Relaxed structures from a DFT study of Cl on S's site in free-standing monolayer GeS (puckered)

They can include metastable forms and reference structures, such as a clean host or a free molecule. Learned potentials proposed many of the starting structures, and made any amorphous part.

A slab (ClGe50S49, charge +2, net moment 1 μB), relaxed in r2SCAN+rVV10:
100
Lattice="17.6653 0 0 0 23.0312 0 0 0 19" pbc="T T F"
Ge 0.001 22.89 8.109
Ge 3.534 -0.001 8.226
Ge 14.133 0.001 8.225
Ge 0.002 4.615 8.198
Ge 3.564 4.577 8.19
Ge 7.086 4.579 8.192
Ge 10.578 4.579 8.19
Ge 14.102 4.576 8.186
Ge 7.058 9.148 8.228
Ge 10.609 9.146 8.227
Ge 0.001 9.158 8.231
Ge 3.539 9.157 8.229
Ge 14.129 9.154 8.226
Ge 0.001 13.739 8.231
Ge 3.533 13.74 8.23
Ge 7.069 13.739 8.226
Ge 10.598 13.739 8.225
Ge 14.134 13.74 8.228
Ge 0.001 18.336 8.243
Ge 3.522 18.35 8.23
Ge 7.056 18.374 8.231
Ge 10.611 18.375 8.23
Ge 14.145 18.35 8.229
Ge 7.066 22.985 8.211
Ge 10.599 22.985 8.21
S 1.763 2.967 8.497
S 5.321 2.973 8.511
S 8.832 2.966 8.524
S 12.343 2.973 8.507
S 15.905 2.967 8.493
S 1.773 7.549 8.54
S 12.372 7.534 8.548
S 15.895 7.547 8.538
S 8.833 7.56 8.543
S 8.833 21.387 8.548
S 5.295 7.537 8.55
S 1.769 12.139 8.558
S 5.305 12.146 8.563
S 8.834 12.141 8.563
S 12.361 12.146 8.56
S 15.898 12.139 8.556
S 1.766 16.745 8.562
S 15.9 16.745 8.561
S 5.298 16.771 8.566
S 8.834 16.796 8.568
S 12.369 16.772 8.565
S 1.76 21.411 8.571
S 5.273 21.418 8.568
S 12.394 21.419 8.567
S 15.908 21.414 8.573
S 7.076 0.668 10.516
S 10.589 0.669 10.515
S 3.539 0.757 10.531
S 14.126 0.762 10.529
S 3.528 5.221 10.517
S 14.14 5.217 10.514
S 0.001 5.259 10.508
S 7.076 5.258 10.51
S 10.59 5.257 10.508
S 0 9.835 10.54
S 3.537 9.841 10.538
S 7.065 9.837 10.537
S 10.603 9.836 10.536
S 14.13 9.84 10.535
S 0 14.437 10.541
S 3.539 14.444 10.539
S 14.128 14.444 10.537
S 7.072 14.463 10.53
S 10.596 14.463 10.528
S 3.523 19.076 10.541
S 7.056 19.103 10.535
S 10.612 19.104 10.534
S 14.143 19.077 10.54
Cl 0.002 0.759 10.559
S 0 19.045 10.559
Ge 5.367 2.312 10.829
Ge 8.832 2.27 10.836
Ge 12.295 2.315 10.826
Ge 1.926 2.486 10.801
Ge 15.736 2.494 10.797
Ge 12.36 6.838 10.85
Ge 1.776 6.862 10.841
Ge 8.833 6.862 10.85
Ge 15.891 6.86 10.839
Ge 5.307 6.84 10.852
Ge 1.766 11.442 10.866
Ge 5.3 11.44 10.869
Ge 8.835 11.43 10.867
Ge 12.367 11.44 10.866
Ge 15.899 11.441 10.864
Ge 1.766 16.034 10.872
Ge 5.297 16.046 10.87
Ge 12.37 16.046 10.869
Ge 15.9 16.034 10.871
Ge 8.834 16.056 10.868
Ge 1.756 20.64 10.89
Ge 15.91 20.639 10.891
Ge 5.284 20.687 10.874
Ge 8.834 20.691 10.859
Ge 12.383 20.688 10.872

A slab (ClGe50S49, charge +1), relaxed in r2SCAN+rVV10:
100
Lattice="17.6653 0 0 0 23.0312 0 0 0 19" pbc="T T F"
Ge 0.002 22.894 8.122
Ge 3.54 0 8.226
Ge 14.128 0.002 8.224
Ge 0.003 4.612 8.202
Ge 3.566 4.576 8.194
Ge 7.089 4.587 8.194
Ge 10.575 4.588 8.192
Ge 14.1 4.577 8.19
Ge 0.001 9.153 8.236
Ge 3.54 9.155 8.232
Ge 7.058 9.154 8.231
Ge 10.609 9.152 8.231
Ge 14.127 9.153 8.23
Ge 0.001 13.738 8.242
Ge 3.534 13.742 8.242
Ge 7.07 13.746 8.238
Ge 10.596 13.746 8.238
Ge 14.132 13.742 8.241
Ge 3.525 18.35 8.239
Ge 7.059 18.379 8.239
Ge 10.608 18.379 8.238
Ge 14.142 18.35 8.238
Ge 7.07 22.988 8.208
Ge 10.596 22.989 8.206
Ge 0.001 18.336 8.252
S 1.762 2.959 8.487
S 5.322 2.968 8.492
S 8.832 2.961 8.503
S 12.344 2.969 8.488
S 15.907 2.961 8.482
S 1.772 7.538 8.531
S 5.293 7.527 8.535
S 12.374 7.524 8.534
S 15.895 7.536 8.53
S 8.833 7.553 8.523
S 1.768 12.132 8.55
S 8.834 12.133 8.549
S 12.363 12.14 8.549
S 15.898 12.132 8.549
S 5.272 21.411 8.547
S 8.833 21.379 8.524
S 12.395 21.413 8.546
S 5.304 12.14 8.55
S 1.765 16.743 8.556
S 15.902 16.743 8.555
S 5.295 16.765 8.557
S 8.833 16.787 8.557
S 12.371 16.765 8.556
S 1.758 21.411 8.56
S 15.909 21.412 8.561
S 7.077 0.661 10.512
S 10.589 0.662 10.511
S 3.543 0.752 10.529
S 14.125 0.757 10.525
S 3.528 5.21 10.517
S 14.14 5.207 10.515
S 0.002 5.251 10.508
S 7.076 5.251 10.511
S 10.59 5.251 10.509
S 0 9.823 10.542
S 3.537 9.83 10.538
S 7.064 9.826 10.539
S 10.603 9.824 10.539
S 14.13 9.829 10.536
S 3.536 14.438 10.549
S 14.13 14.438 10.548
S 7.071 14.454 10.542
S 10.596 14.454 10.541
S 3.523 19.077 10.548
S 7.056 19.101 10.543
S 10.612 19.102 10.542
S 14.143 19.078 10.547
Cl 0.002 0.748 10.571
S 0 14.431 10.551
S 0 19.049 10.566
Ge 5.376 2.315 10.809
Ge 8.832 2.276 10.815
Ge 12.289 2.318 10.805
Ge 1.934 2.484 10.786
Ge 15.73 2.492 10.782
Ge 5.31 6.842 10.833
Ge 12.357 6.84 10.832
Ge 1.778 6.858 10.827
Ge 8.833 6.872 10.828
Ge 15.889 6.856 10.826
Ge 8.834 20.703 10.838
Ge 1.768 11.436 10.853
Ge 5.302 11.441 10.853
Ge 8.834 11.433 10.851
Ge 12.365 11.44 10.852
Ge 15.898 11.436 10.852
Ge 1.767 16.032 10.865
Ge 5.3 16.049 10.861
Ge 12.367 16.049 10.86
Ge 15.899 16.032 10.864
Ge 8.834 16.063 10.859
Ge 1.759 20.643 10.878
Ge 15.907 20.643 10.878
Ge 5.29 20.696 10.855
Ge 12.377 20.697 10.853

A slab (ClGe50S49, charge +1), relaxed in r2SCAN+rVV10:
100
Lattice="17.6653 0 0 0 23.0312 0 0 0 19" pbc="T T F"
Ge 0.145 22.712 7.594
Ge 3.651 22.689 7.715
S 1.831 21.092 8.021
Ge 7.116 22.947 8.009
Ge 7.072 4.619 8.129
Ge 3.574 18.257 8.068
Ge 7.122 18.314 8.142
Ge 17.64 18.258 8.085
Ge 10.652 0.003 8.17
S 1.706 3.141 8.229
Ge 14.1 4.536 8.22
Ge 10.57 4.589 8.189
Ge 3.548 4.725 8.151
Ge 17.551 4.717 8.217
Ge 3.528 9.184 8.227
Ge 7.056 9.168 8.236
Ge 3.543 13.73 8.206
Ge 7.094 13.745 8.236
Ge 17.657 13.722 8.222
Ge 10.652 18.382 8.205
Ge 14.176 18.364 8.201
Ge 14.22 0.142 8.29
S 5.248 3.03 8.277
Ge 10.58 9.143 8.257
Ge 14.098 9.177 8.27
Ge 17.642 9.192 8.253
Ge 10.615 13.742 8.258
Ge 14.12 13.728 8.259
S 5.41 21.227 8.254
S 8.804 2.967 8.422
S 1.773 16.697 8.43
S 8.896 21.394 8.422
S 12.331 2.958 8.528
S 8.807 7.539 8.538
S 12.352 7.522 8.549
S 1.749 7.575 8.526
S 5.282 7.557 8.524
S 1.768 12.127 8.541
S 5.319 12.142 8.542
S 5.351 16.703 8.478
S 15.879 16.69 8.499
S 8.903 16.757 8.531
S 12.485 21.507 8.536
S 15.944 2.954 8.636
S 15.871 7.574 8.558
S 8.851 12.135 8.569
S 12.36 12.121 8.586
S 15.888 12.122 8.567
S 12.41 16.788 8.559
S 16.027 21.591 8.62
Ge 1.3 1.217 9.401
S 3.407 0.508 10.001
S 6.933 0.656 10.295
S 0.046 19.027 10.369
S 3.538 19.078 10.35
S 7.092 19.087 10.427
Ge 1.771 20.678 10.422
S 10.528 0.666 10.482
Ge 5.111 2.242 10.516
S 3.505 5.221 10.479
S 7.014 5.192 10.465
S 10.546 5.225 10.511
S 14.109 5.24 10.525
S 17.66 5.29 10.533
S 3.535 9.847 10.537
S 7.057 9.834 10.546
S 0.015 14.444 10.519
S 3.547 14.454 10.501
S 7.094 14.464 10.537
S 14.216 19.149 10.497
S 10.653 19.157 10.491
S 14.155 0.831 10.612
S 10.587 9.807 10.568
S 14.116 9.83 10.579
S 17.662 9.84 10.563
S 14.139 14.443 10.561
S 10.624 14.468 10.558
Ge 5.312 20.682 10.616
Ge 8.706 2.255 10.717
Ge 8.844 20.725 10.744
Ge 5.277 6.823 10.818
Ge 8.764 6.818 10.83
Ge 12.295 6.846 10.839
Ge 1.784 6.886 10.823
Ge 5.302 11.457 10.849
Ge 15.913 16.047 10.821
Ge 1.781 16.063 10.768
Ge 5.317 16.063 10.8
Ge 8.86 16.078 10.843
Ge 12.434 20.753 10.821
Ge 12.231 2.311 10.852
Ge 15.883 6.891 10.853
Ge 8.829 11.431 10.871
Ge 12.344 11.432 10.889
Ge 15.889 11.446 10.875
Ge 1.772 11.457 10.852
Ge 12.392 16.068 10.867
Ge 16.035 20.657 10.868
Ge 15.595 2.746 10.962
Cl 0.374 1.683 11.406

A slab (ClGe50S49, net moment 1 μB), relaxed in r2SCAN+rVV10:
100
Lattice="17.6653 0 0 0 23.0312 0 0 0 19" pbc="T T F"
Ge 0.002 13.741 7.995
Ge 3.539 13.744 7.992
Ge 14.129 13.746 7.993
Ge 7.061 13.752 7.988
Ge 10.592 13.752 7.989
Ge 0.008 18.346 8.031
Ge 3.539 18.335 8.001
Ge 7.064 18.373 8.014
Ge 10.603 18.398 8.029
Ge 14.144 18.387 8.047
Ge 0.024 9.144 8.07
Ge 3.532 9.095 8.082
Ge 7.048 9.094 8.076
Ge 10.561 9.153 8.056
Ge 14.123 9.162 8.062
Ge 0.034 22.899 8.102
Ge 3.543 22.994 8.13
Ge 7.076 22.982 8.12
Ge 3.512 4.527 8.21
Ge 7.093 4.539 8.184
Ge 10.617 4.529 8.224
Ge 14.11 4.566 8.178
Ge 10.594 23.003 8.161
Ge 14.144 23.024 8.238
Ge 17.591 4.538 8.298
S 1.771 12.139 8.308
S 5.302 12.137 8.305
S 8.825 12.146 8.303
S 12.358 12.143 8.305
S 15.897 12.137 8.308
S 1.77 16.727 8.288
S 5.307 16.737 8.287
S 8.838 16.772 8.294
S 12.374 16.782 8.313
S 15.898 16.751 8.308
S 1.759 7.509 8.441
S 5.286 7.485 8.44
S 8.826 7.518 8.422
S 12.341 7.573 8.393
S 15.906 7.568 8.403
S 1.792 21.334 8.369
S 8.823 21.35 8.359
S 5.289 21.38 8.387
S 12.385 21.381 8.397
S 15.93 21.369 8.423
S 1.717 2.918 8.546
S 5.302 2.942 8.481
S 8.85 2.931 8.512
S 12.398 2.956 8.593
S 15.817 2.973 8.717
S 10.582 9.89 10.344
S 0 14.44 10.295
S 3.54 14.442 10.292
S 14.128 14.447 10.292
S 7.071 14.456 10.287
S 10.598 14.461 10.286
S 0.02 18.984 10.348
S 3.545 18.992 10.317
S 7.062 19.029 10.325
S 10.599 19.048 10.336
S 7.072 0.588 10.44
S 14.111 5.418 10.45
S 0.005 9.887 10.355
S 3.534 9.872 10.355
S 7.058 9.868 10.351
S 14.123 9.887 10.351
S 14.145 19.041 10.363
Cl 0.113 0.521 10.483
S 3.559 0.627 10.453
S 10.586 0.552 10.46
S 3.514 5.231 10.503
S 7.07 5.247 10.48
S 10.604 5.296 10.501
S 14.127 0.459 10.569
S 17.64 5.315 10.552
Ge 1.776 11.493 10.624
Ge 5.299 11.483 10.62
Ge 8.814 11.493 10.619
Ge 12.351 11.499 10.621
Ge 15.897 11.495 10.624
Ge 1.772 16.041 10.595
Ge 15.899 16.045 10.605
Ge 5.303 16.054 10.592
Ge 8.833 16.069 10.593
Ge 12.366 16.061 10.605
Ge 8.822 6.884 10.748
Ge 12.321 6.984 10.723
Ge 15.89 6.994 10.732
Ge 1.788 20.571 10.669
Ge 5.298 20.61 10.669
Ge 15.926 20.599 10.712
Ge 8.832 20.655 10.652
Ge 12.366 20.665 10.683
Ge 5.355 2.214 10.768
Ge 8.88 2.154 10.798
Ge 1.845 2.256 10.807
Ge 5.3 6.846 10.757
Ge 1.773 6.896 10.766
Ge 12.52 2.237 10.887
Ge 15.313 2.53 11.012

A slab (ClGe50S49, net moment 1 μB), relaxed in r2SCAN+rVV10:
100
Lattice="17.6653 0 0 0 23.0312 0 0 0 19" pbc="T T F"
Ge 0.002 22.693 7.883
Ge 7.062 4.551 8.443
Ge 10.604 4.551 8.442
Ge 3.532 9.15 8.431
Ge 7.067 9.147 8.427
Ge 10.6 9.146 8.427
Ge 14.135 9.149 8.431
Ge 0.001 9.151 8.433
Ge 0.001 13.761 8.398
Ge 3.537 13.762 8.406
Ge 7.069 13.761 8.414
Ge 10.598 13.761 8.415
Ge 14.13 13.762 8.407
Ge 0 18.361 8.357
Ge 3.533 18.381 8.393
Ge 7.064 18.37 8.406
Ge 10.603 18.369 8.406
Ge 14.133 18.38 8.393
Ge 3.468 22.967 8.4
Ge 7.058 22.982 8.408
Ge 10.609 22.982 8.409
Ge 14.197 22.968 8.4
Ge 0.002 4.547 8.481
Ge 3.516 4.53 8.452
Ge 14.151 4.529 8.452
S 1.771 21.287 8.638
S 15.896 21.29 8.639
S 5.294 2.939 8.746
S 8.833 2.945 8.74
S 12.373 2.938 8.746
S 1.766 7.541 8.749
S 5.298 7.537 8.737
S 8.833 7.538 8.737
S 12.37 7.536 8.737
S 15.902 7.541 8.749
S 8.834 12.148 8.716
S 1.768 12.153 8.713
S 5.303 12.151 8.717
S 12.364 12.151 8.717
S 15.898 12.153 8.713
S 1.775 16.761 8.682
S 5.302 16.765 8.718
S 8.833 16.766 8.715
S 12.365 16.765 8.718
S 15.891 16.76 8.682
S 5.278 21.397 8.709
S 8.833 21.377 8.704
S 12.388 21.397 8.711
S 1.743 2.918 8.804
S 15.926 2.917 8.802
S 3.502 0.635 10.726
S 7.07 0.624 10.722
S 10.596 0.625 10.723
S 14.165 0.637 10.726
S 7.066 5.243 10.745
S 10.6 5.243 10.745
S 0.001 9.862 10.726
S 3.534 9.859 10.725
S 7.066 9.852 10.723
S 10.601 9.851 10.723
S 14.133 9.858 10.725
S 0.001 14.472 10.692
S 3.532 14.463 10.703
S 7.069 14.458 10.714
S 10.598 14.458 10.714
S 14.134 14.463 10.704
S 0 19.041 10.666
S 3.518 19.076 10.704
S 7.06 19.079 10.703
S 10.607 19.079 10.704
S 14.149 19.075 10.704
S 0.001 5.26 10.776
S 3.537 5.253 10.752
S 14.132 5.251 10.752
Ge 5.31 2.215 11.038
Ge 8.832 2.237 11.037
Ge 12.355 2.217 11.038
Ge 5.31 6.862 11.04
Ge 8.833 6.853 11.04
Ge 12.357 6.86 11.04
Ge 1.768 11.474 11.016
Ge 5.303 11.468 11.019
Ge 8.834 11.462 11.018
Ge 12.364 11.467 11.019
Ge 15.898 11.474 11.017
Ge 1.768 16.083 10.987
Ge 5.3 16.069 11.013
Ge 8.833 16.068 11.015
Ge 12.367 16.068 11.014
Ge 15.899 16.082 10.988
Ge 1.73 20.679 10.968
Ge 5.282 20.678 11.008
Ge 8.833 20.678 11.006
Ge 12.385 20.677 11.009
Ge 15.936 20.679 10.969
Cl 0.001 0.848 11.112
Ge 1.926 2.394 11.117
Ge 15.74 2.395 11.114
Ge 1.776 6.872 11.054
Ge 15.892 6.872 11.053

A slab (ClGe50S49, charge +1), relaxed in HSE06:
100
Lattice="17.7165 0 0 0 23.2662 0 0 0 19" pbc="T T F"
Ge 3.586 4.637 8.146
Ge 14.131 4.638 8.148
Ge 0 23.129 8.124
Ge 3.546 0.007 8.212
Ge 14.171 0.006 8.214
Ge 7.116 4.643 8.152
Ge 10.602 4.643 8.154
Ge -0.001 4.675 8.154
Ge 0 9.242 8.194
Ge 3.549 9.244 8.19
Ge 7.077 9.247 8.192
Ge 10.639 9.248 8.192
Ge 14.168 9.244 8.19
Ge 0 13.874 8.209
Ge 3.544 13.877 8.208
Ge 7.09 13.88 8.204
Ge 10.627 13.88 8.204
Ge 14.173 13.878 8.208
Ge 0 18.519 8.232
Ge 3.535 18.536 8.22
Ge 14.182 18.535 8.221
Ge 7.079 18.566 8.219
Ge 10.638 18.566 8.22
Ge 7.088 23.231 8.19
Ge 10.628 23.231 8.19
S 1.772 3.025 8.428
S 5.343 3.026 8.448
S 15.945 3.025 8.43
S 8.859 3.015 8.471
S 12.374 3.025 8.45
S 1.777 7.625 8.487
S 5.308 7.618 8.495
S 8.859 7.648 8.482
S 12.408 7.619 8.495
S 15.94 7.625 8.487
S 1.772 12.267 8.514
S 5.318 12.274 8.515
S 8.858 12.269 8.515
S 12.399 12.275 8.516
S 15.944 12.268 8.514
S 1.77 16.928 8.538
S 15.947 16.928 8.538
S 5.312 16.953 8.538
S 8.859 16.976 8.539
S 12.405 16.953 8.539
S 8.858 21.624 8.511
S 5.285 21.657 8.541
S 12.432 21.658 8.542
S 1.764 21.652 8.572
S 15.953 21.652 8.572
S 7.098 0.704 10.482
S 10.619 0.704 10.482
Cl 0 0.823 10.536
S 3.559 0.815 10.495
S 14.159 0.814 10.497
S 0 5.319 10.458
S 3.537 5.277 10.468
S 7.098 5.328 10.464
S 10.619 5.328 10.465
S 14.179 5.279 10.47
S 0 9.931 10.493
S 3.545 9.939 10.489
S 7.083 9.937 10.495
S 10.633 9.937 10.495
S 14.172 9.939 10.49
S 0 14.584 10.513
S 3.547 14.592 10.509
S 7.091 14.608 10.501
S 10.626 14.608 10.501
S 14.17 14.592 10.51
S 0 19.249 10.542
S 3.536 19.283 10.523
S 7.077 19.316 10.514
S 10.64 19.316 10.515
S 14.181 19.283 10.523
Ge 1.952 2.558 10.727
Ge 15.765 2.557 10.729
Ge 8.859 2.319 10.779
Ge 5.402 2.37 10.762
Ge 12.316 2.369 10.764
Ge 1.783 6.927 10.776
Ge 5.324 6.915 10.787
Ge 12.392 6.916 10.787
Ge 15.935 6.928 10.777
Ge 8.858 6.95 10.781
Ge 1.772 11.545 10.808
Ge 5.315 11.55 10.81
Ge 8.858 11.544 10.81
Ge 12.402 11.55 10.81
Ge 15.945 11.545 10.808
Ge 1.772 16.183 10.835
Ge 5.315 16.201 10.83
Ge 8.858 16.214 10.829
Ge 12.402 16.201 10.831
Ge 15.945 16.183 10.836
Ge 5.304 20.904 10.838
Ge 8.858 20.917 10.816
Ge 12.413 20.904 10.839
Ge 1.764 20.839 10.875
Ge 15.953 20.839 10.876

A slab (ClGe50S49, charge -2, net moment 1 μB), relaxed in r2SCAN+rVV10:
100
Lattice="17.6653 0 0 0 23.0312 0 0 0 19" pbc="T T F"
Ge 0.01 13.737 7.805
Ge 14.134 13.749 7.79
Ge 3.545 13.752 7.819
Ge 7.063 13.758 7.801
Ge 10.593 13.759 7.784
Ge 14.145 18.319 7.764
Ge 0.019 18.371 7.833
Ge 7.07 18.447 7.849
Ge 10.626 18.372 7.777
Ge 3.542 18.422 7.876
Ge 3.534 9.102 8.032
Ge 7.086 9.098 8.029
Ge 10.569 9.082 8.022
Ge 14.111 9.09 8.023
Ge 17.65 9.136 8.024
S 12.386 16.681 7.992
S 15.932 16.71 8.029
S 8.823 16.775 8.025
Ge 10.616 22.94 8.045
S 1.782 12.137 8.149
S 5.304 12.141 8.147
S 12.358 12.146 8.119
S 15.902 12.133 8.132
S 8.827 12.151 8.13
S 1.788 16.751 8.074
S 5.308 16.787 8.085
S 8.892 21.24 8.107
Ge 14.16 22.97 8.144
S 12.414 21.324 8.206
S 15.898 21.29 8.215
Ge 0.005 22.938 8.22
Ge 7.117 22.961 8.171
Ge 3.501 4.521 8.315
Ge 14.144 4.519 8.307
S 1.8 21.349 8.307
S 5.272 21.377 8.304
Ge 3.539 0.048 8.359
Ge 7.018 4.43 8.418
Ge 10.531 4.435 8.368
S 5.313 7.536 8.437
S 12.338 7.511 8.431
S 15.901 7.539 8.439
S 1.74 7.551 8.441
Ge 0.016 4.459 8.507
S 8.822 7.497 8.455
S 8.781 2.855 8.749
S 12.39 2.942 8.68
S 15.85 2.939 8.864
S 5.192 2.959 8.871
S 1.823 2.97 8.957
S 0.011 14.463 10.078
S 3.549 14.484 10.092
S 7.076 14.498 10.069
S 10.595 14.495 10.052
S 14.137 14.467 10.062
S 0 18.939 10.136
S 10.626 18.933 10.063
S 14.137 18.899 10.067
S 7.098 19.029 10.147
S 3.541 18.976 10.183
S 3.539 9.951 10.276
S 7.076 9.959 10.27
S 10.59 9.959 10.255
S 14.115 9.957 10.257
S 17.658 9.969 10.273
Ge 8.84 16.129 10.324
Ge 12.372 16.106 10.304
Ge 15.906 16.081 10.336
S 10.654 0.383 10.366
Ge 1.774 16.091 10.366
Ge 5.313 16.113 10.369
Ge 8.866 20.695 10.419
S 7.176 0.168 10.464
Cl 17.594 0.179 10.504
S 14.113 0.327 10.501
Ge 1.773 11.574 10.479
Ge 5.308 11.569 10.476
Ge 8.834 11.582 10.462
Ge 12.352 11.578 10.45
Ge 15.883 11.579 10.463
Ge 12.373 20.507 10.46
Ge 15.877 20.522 10.482
S 7.047 5.337 10.648
S 10.586 5.299 10.613
S 14.115 5.397 10.562
S 3.52 5.468 10.562
Ge 1.769 20.576 10.562
Ge 5.315 20.626 10.559
S 3.529 0.297 10.706
S 17.648 5.408 10.701
Ge 8.827 6.923 10.807
Ge 5.317 7.015 10.789
Ge 12.32 6.96 10.774
Ge 15.869 7.02 10.791
Ge 1.754 7.054 10.796
Ge 8.798 1.775 10.943
Ge 12.504 2.063 10.914
Ge 15.327 2.318 11.096
Ge 4.853 2.315 11.167
Ge 2.296 2.361 11.236

A slab (ClGe50S49, charge -2, net moment 1 μB), relaxed in r2SCAN+rVV10:
100
Lattice="17.6653 0 0 0 23.0312 0 0 0 19" pbc="T T F"
Ge 0.006 22.793 7.832
Ge 14.141 18.324 7.931
Ge 0.005 13.764 7.969
Ge 3.542 13.769 7.976
Ge 7.074 13.769 7.973
Ge 10.602 13.773 7.962
Ge 14.131 13.772 7.967
Ge 7.059 18.448 8.024
Ge 10.619 18.369 7.962
Ge 17.658 18.399 7.993
Ge 3.519 18.465 8.048
Ge 3.543 9.143 8.1
Ge 7.122 9.134 8.111
Ge 10.624 9.058 8.128
Ge 14.126 9.071 8.134
Ge 17.627 9.137 8.112
Ge 10.633 22.922 8.15
Ge 3.556 4.573 8.249
S 12.371 16.692 8.19
S 15.919 16.721 8.218
S 8.813 16.781 8.225
Ge 14.198 22.96 8.228
S 1.778 12.155 8.291
S 5.308 12.155 8.291
S 8.838 12.157 8.285
S 12.364 12.158 8.282
S 15.902 12.158 8.287
S 1.777 16.792 8.258
S 5.292 16.82 8.286
S 8.897 21.263 8.275
Ge 7.099 22.973 8.257
Ge 0.011 4.426 8.422
Ge 7.029 4.441 8.406
Ge 10.564 4.432 8.361
Ge 14.257 4.36 8.398
S 1.749 21.287 8.388
S 12.422 21.331 8.373
S 15.909 21.303 8.417
S 5.264 21.378 8.407
Ge 3.462 23.029 8.361
S 8.844 7.498 8.509
S 12.381 7.46 8.518
S 15.902 7.513 8.52
S 1.749 7.574 8.461
S 5.335 7.575 8.465
S 8.792 2.854 8.724
S 12.384 2.873 8.658
S 1.866 2.993 8.776
S 5.197 2.965 8.828
S 16.008 2.766 8.858
S 0.012 14.475 10.249
S 7.069 14.488 10.249
S 10.592 14.489 10.239
S 14.134 14.47 10.248
S 14.129 18.905 10.241
S 3.541 14.488 10.254
S 10.615 18.957 10.252
S 17.646 18.96 10.314
S 7.073 19.065 10.319
S 3.542 9.927 10.368
S 7.089 9.933 10.374
S 10.612 9.912 10.371
S 14.13 9.924 10.378
S 17.662 9.939 10.375
S 3.509 19.047 10.362
S 7.147 0.255 10.542
S 10.621 0.447 10.489
S 3.541 5.464 10.527
Ge 1.769 16.105 10.545
Ge 8.833 16.114 10.518
Ge 12.37 16.103 10.501
Ge 15.903 16.09 10.525
S 14.084 0.472 10.58
S 10.599 5.236 10.624
S 14.163 5.239 10.639
S 7.055 5.316 10.648
Ge 1.772 11.544 10.609
Ge 5.313 11.54 10.607
Ge 8.857 11.54 10.602
Ge 12.366 11.537 10.6
Ge 15.892 11.547 10.605
Ge 5.304 16.108 10.556
Ge 12.389 20.508 10.627
Ge 8.85 20.681 10.582
S 3.424 0.339 10.689
S 0.032 5.332 10.658
Ge 15.878 20.535 10.708
Ge 1.71 20.644 10.69
Ge 5.283 20.693 10.681
Ge 12.379 6.833 10.843
Ge 8.848 6.88 10.843
Ge 1.758 7.018 10.802
Ge 5.329 7.006 10.805
Ge 12.325 2.041 10.909
Ge 15.904 6.893 10.856
Ge 8.728 1.895 10.962
Ge 2.204 2.45 11.08
Ge 4.761 2.356 11.129
Cl 17.366 0.264 11.164
Ge 15.858 2.001 11.168

A slab (ClGe50S49, charge -2, net moment 3 μB), relaxed in r2SCAN+rVV10:
100
Lattice="17.6653 0 0 0 23.0312 0 0 0 19" pbc="T T F"
Ge -0.001 13.724 7.926
Ge 3.533 13.725 7.92
Ge 7.06 13.725 7.906
Ge 10.601 13.725 7.906
Ge 14.13 13.726 7.918
Ge 7.061 18.337 7.928
Ge 10.602 18.336 7.926
Ge 14.129 18.332 7.95
Ge 7.08 9.11 8.043
Ge 10.581 9.111 8.041
Ge -0.001 18.342 7.972
Ge 3.534 18.334 7.951
Ge -0.002 9.141 8.05
Ge 3.531 9.114 8.053
Ge 14.132 9.114 8.051
Ge 7.074 22.957 8.138
Ge 10.589 22.955 8.133
S 5.297 12.121 8.242
S 8.831 12.132 8.238
S 12.365 12.122 8.24
S 1.763 16.721 8.22
S 5.298 16.711 8.2
S 8.831 16.722 8.188
S 12.365 16.71 8.199
S 15.9 16.72 8.22
Ge 3.526 22.959 8.214
Ge 14.137 22.957 8.209
Ge 3.501 4.52 8.256
Ge 7.057 4.497 8.279
Ge 10.604 4.497 8.278
Ge 14.158 4.522 8.255
S 1.767 12.127 8.258
S 15.896 12.128 8.256
S 5.291 21.33 8.342
S 8.831 21.295 8.277
S 12.372 21.329 8.338
Ge -0.001 22.926 8.276
S 1.749 7.544 8.439
S 5.309 7.534 8.421
S 8.83 7.512 8.437
S 12.353 7.535 8.419
S 15.913 7.543 8.439
S 1.774 21.298 8.358
S 15.89 21.297 8.356
Ge 17.663 4.461 8.452
S 5.255 2.945 8.637
S 8.831 2.914 8.587
S 12.406 2.945 8.635
S 1.811 2.926 8.832
S 15.848 2.927 8.83
S -0.001 14.433 10.23
S 3.537 14.437 10.222
S 7.068 14.438 10.207
S 10.595 14.438 10.206
S 14.126 14.437 10.221
S 7.075 18.971 10.237
S 10.587 18.969 10.234
S -0.002 9.912 10.336
S 3.537 9.902 10.332
S 7.071 9.903 10.321
S 10.591 9.903 10.319
S 14.125 9.903 10.33
S -0.001 18.951 10.289
S 3.548 18.951 10.267
S 14.115 18.951 10.265
S 7.076 0.476 10.441
S 10.588 0.473 10.436
S 7.06 5.292 10.549
S 10.603 5.293 10.548
S 3.538 5.4 10.52
S 14.123 5.401 10.519
Ge 1.768 16.036 10.53
Ge 5.304 16.043 10.511
Ge 8.831 16.045 10.502
Ge 12.358 16.043 10.511
Ge 15.895 16.036 10.529
Cl 17.662 0.263 10.567
S 3.575 0.384 10.56
S 14.086 0.381 10.556
Ge 1.771 11.513 10.594
Ge 5.306 11.51 10.578
Ge 8.831 11.514 10.575
Ge 12.355 11.511 10.575
Ge 15.892 11.513 10.593
Ge 1.783 20.548 10.641
Ge 15.881 20.549 10.639
Ge 5.313 20.564 10.615
Ge 8.832 20.606 10.565
Ge 12.349 20.563 10.612
S 17.663 5.363 10.66
Ge 8.833 2.017 10.842
Ge 8.831 6.895 10.78
Ge 1.773 6.997 10.79
Ge 5.332 6.961 10.764
Ge 12.331 6.963 10.763
Ge 15.888 6.998 10.789
Ge 5.158 2.165 10.915
Ge 12.503 2.161 10.911
Ge 2.35 2.383 11.094
Ge 15.308 2.382 11.091
